Relaxed structures from a DFT study of the gas-phase reaction Si(CH3)3(OCH3) + Si(OH)(CH3)(OSiH3)2 → Si(CH3)(OSiH3)2(OSi(CH3)3) + CH3OH; second reactant: a molecular model of a silanol beside a methyl, surface modeled: a low-k organosilicate

They can include metastable forms and fragments. Learned potentials proposed many of the starting structures.

The reactants' complex (5 C, 22 H, 4 O and 4 Si atoms, singlet), relaxed in ωB97X-D3(BJ):
35
pbc="F F F"
C 1.572 -0.823 1.643
H 2.555 -1.012 1.18
H 1.725 -0.472 2.678
H 1.013 -1.77 1.673
O 0.827 0.115 0.881
Si 1.273 1.731 0.787
C 0.114 2.482 -0.454
H -0.932 2.367 -0.128
H 0.216 1.999 -1.437
H 0.321 3.558 -0.57
C 3.056 1.848 0.253
H 3.347 2.905 0.144
H 3.218 1.35 -0.715
H 3.735 1.394 0.993
C 1.063 2.511 2.47
H 1.309 3.585 2.427
H 1.721 2.052 3.223
H 0.022 2.417 2.82
C -3.525 -0.218 -1.879
H -4.41 -0.413 -1.254
H -3.42 0.871 -1.998
H -3.697 -0.663 -2.871
Si -2.018 -0.932 -1.096
O -1.837 -0.362 0.424
H -0.913 -0.195 0.7
O -0.696 -0.577 -1.999
Si 0.79 -1.247 -2.15
H 1.062 -2.22 -1.061
H 0.888 -1.953 -3.454
H 1.817 -0.175 -2.117
O -2.137 -2.572 -1.039
Si -2.04 -3.639 0.202
H -2.02 -5.007 -0.373
H -0.794 -3.431 0.987
H -3.206 -3.506 1.112
